Relaxed surfaces of TlLiGe7 (P-43m)

Miller indices refer to the conventional cell with roughly a = 5.9 Å. A slab's termination, or an adsorbate's site, needn't be the most stable one. Unless it was free, the lattice is the bulk crystal's, which may come from another functional.

A (100) slab (42 Ge, 6 Li and 6 Tl atoms), relaxed in r2SCAN with the first 26 atoms held:
54
Lattice="5.9159 0 0 0 11.8319 0 0 0 30.6588" pbc="T T F"
Tl 0 0 11.627
Ge 2.958 2.958 11.627
Tl 0 5.916 11.627
Ge 2.958 8.874 11.627
Ge 4.427 1.489 13.116
Ge 1.489 4.427 13.116
Ge 4.427 7.405 13.116
Ge 1.489 10.343 13.116
Ge 2.958 0 14.585
Ge 0 2.958 14.585
Li 2.958 2.958 14.585
Ge 2.958 5.916 14.585
Ge 0 8.874 14.585
Li 2.958 8.874 14.585
Ge 1.489 1.489 16.054
Ge 4.427 4.427 16.054
Ge 1.489 7.405 16.054
Ge 4.427 10.343 16.054
Tl 0 0 17.543
Ge 2.958 2.958 17.543
Tl 0 5.916 17.543
Ge 2.958 8.874 17.543
Ge 4.427 1.489 19.032
Ge 1.489 4.427 19.032
Ge 4.427 7.405 19.032
Ge 1.489 10.343 19.032
Ge 0.951 4.971 7.122
Ge 0.943 10.886 7.122
Ge 5.162 0.753 7.904
Ge 5.166 6.67 7.901
Li 3.024 2.892 8.19
Li 3.02 8.813 8.184
Ge 0.061 3.036 8.648
Ge 2.885 5.857 8.65
Ge 0.059 8.952 8.652
Ge 2.878 11.774 8.65
Ge 1.558 1.559 10.138
Ge 4.36 4.355 10.138
Ge 1.561 7.473 10.137
Ge 4.357 10.274 10.137
Ge 0.032 2.916 20.523
Li 2.845 2.923 20.491
Ge 2.952 5.852 20.505
Ge 0.047 8.9 20.503
Ge 3.016 11.793 20.535
Li 3.052 8.968 20.578
Ge 1.374 1.305 22.028
Ge 1.538 7.377 21.976
Ge 4.616 10.452 22.034
Ge 4.453 4.357 22.052
Ge 3.505 2.214 22.955
Tl 5.002 6.901 23.138
Ge 3.053 8.87 23.395
Tl 5.606 0.26 24.31

A (100) slab (42 Ge, 6 Li and 6 Tl atoms), relaxed in r2SCAN with the first 30 atoms held:
54
Lattice="5.9159 0 0 0 11.8319 0 0 0 32.1478" pbc="T T F"
Ge 1.489 1.489 11.627
Ge 4.427 4.427 11.627
Ge 1.489 7.405 11.627
Ge 4.427 10.343 11.627
Tl 0 0 13.116
Ge 2.958 2.958 13.116
Tl 0 5.916 13.116
Ge 2.958 8.874 13.116
Ge 4.427 1.489 14.605
Ge 1.489 4.427 14.605
Ge 4.427 7.405 14.605
Ge 1.489 10.343 14.605
Ge 2.958 0 16.074
Ge 0 2.958 16.074
Li 2.958 2.958 16.074
Ge 2.958 5.916 16.074
Ge 0 8.874 16.074
Li 2.958 8.874 16.074
Ge 1.489 1.489 17.543
Ge 4.427 4.427 17.543
Ge 1.489 7.405 17.543
Ge 4.427 10.343 17.543
Tl 0 0 19.032
Ge 2.958 2.958 19.032
Tl 0 5.916 19.032
Ge 2.958 8.874 19.032
Ge 4.427 1.489 20.521
Ge 1.489 4.427 20.521
Ge 4.427 7.405 20.521
Ge 1.489 10.343 20.521
Ge 3.606 8.759 7.488
Tl 5.214 11.021 7.753
Ge 4.345 1.611 8.578
Ge 0.867 5.013 8.594
Ge 1.822 10.163 8.653
Ge 4.857 6.937 8.945
Li 2.663 3.179 9.804
Ge 5.847 2.991 10.107
Ge 3.035 0.067 10.159
Ge 2.853 5.876 10.152
Li 3.217 8.598 10.206
Ge 0.103 8.877 10.183
Li 2.699 2.682 21.942
Ge 5.813 2.961 21.965
Ge 2.881 5.983 21.989
Ge 0.069 8.907 22.04
Ge 3.063 11.792 21.996
Li 3.253 9.095 22.344
Ge 1.059 1.021 23.203
Ge 4.094 4.248 23.494
Ge 1.571 7.527 23.57
Ge 5.048 10.929 23.554
Tl 0.702 5.105 24.394
Ge 2.31 2.843 24.659

A (110) slab (21 Ge, 3 Li and 3 Tl atoms), relaxed in r2SCAN with the first 9 atoms held:
27
Lattice="5.9159 0 0 0 8.3664 0 0 0 24.8722" pbc="T T F"
Ge 1.489 0 11.412
Ge 2.958 2.092 11.397
Ge 1.489 4.183 11.383
Ge 2.958 6.275 11.397
Ge 0 0 13.489
Li 2.958 0 13.489
Ge 4.427 2.077 13.489
Tl 0 4.183 13.489
Ge 4.427 6.289 13.489
Ge 1.595 0 6.611
Ge 1.186 4.183 7.074
Ge 2.548 2.05 7.684
Ge 2.548 6.316 7.684
Tl 0.252 0 9.053
Li 2.9 4.183 9.208
Ge 4.437 2.057 9.341
Ge 5.853 4.183 9.33
Ge 4.437 6.309 9.341
Ge 1.417 0 15.645
Ge 3.003 2.024 15.558
Ge 1.72 4.183 15.551
Ge 3.003 6.343 15.558
Ge 5.677 4.183 16.969
Tl 5.347 0 17.482
Ge 4.202 2.396 17.763
Ge 4.202 5.97 17.763
Li 2.32 4.183 18.39

A (311) slab (42 Ge, 6 Li and 6 Tl atoms), relaxed in r2SCAN with the first 22 atoms held:
54
Lattice="8.3664 0 0 4.1832 13.8741 0 0 0 25.0902" pbc="T T F"
Ge 4.183 1.278 10.767
Ge 8.366 1.253 10.78
Ge 6.289 8.194 10.755
Ge 10.444 8.194 10.755
Li 4.183 3.784 11.21
Ge 2.092 1.892 12.102
Ge 6.275 1.892 12.102
Tl 4.183 8.829 12.102
Ge 8.366 8.829 12.102
Ge 2.106 4.41 12.539
Ge 6.261 4.41 12.539
Ge 8.366 11.343 12.563
Ge 4.183 11.369 12.551
Li 0 0 12.994
Ge 4.183 5.045 13.886
Tl 8.366 5.045 13.886
Ge 6.275 11.982 13.886
Ge 10.458 11.982 13.886
Ge 2.077 0.626 14.323
Ge 6.289 0.626 14.323
Ge 4.183 7.559 14.347
Ge 8.366 7.585 14.335
Li 4.176 10.432 7.147
Ge 8.37 7.763 7.176
Ge 4.177 7.804 8.246
Ge 6.395 9.118 8.447
Ge 10.339 9.114 8.44
Ge 4.082 2.77 8.532
Ge 5.967 11.773 8.608
Ge 8.348 5.333 8.686
Ge 10.751 11.751 8.677
Tl 1.281 2.812 8.817
Ge 4.171 5.413 9.077
Li 8.364 7.595 9.726
Tl 8.339 12.416 9.93
Ge 4.203 12.498 10.349
Ge 1.984 5.724 10.376
Ge 6.375 5.684 10.355
Li 8.382 10.123 14.807
Ge 8.371 1.026 15.591
Ge 6.292 8.283 15.684
Ge 10.476 8.407 15.673
Ge 4.18 3.582 16.005
Tl 4.181 0.506 16.092
Ge 8.488 3.423 16.241
Ge 6.367 10.83 16.179
Ge 10.351 10.921 16.218
Ge 6.419 4.597 16.717
Li 4.085 6.329 16.81
Tl 4.221 12.374 16.813
Ge 9.433 6.572 17.013
Ge 2.118 4.378 17.446
Ge 8.333 11.789 17.486
Ge 7.02 6.813 17.644
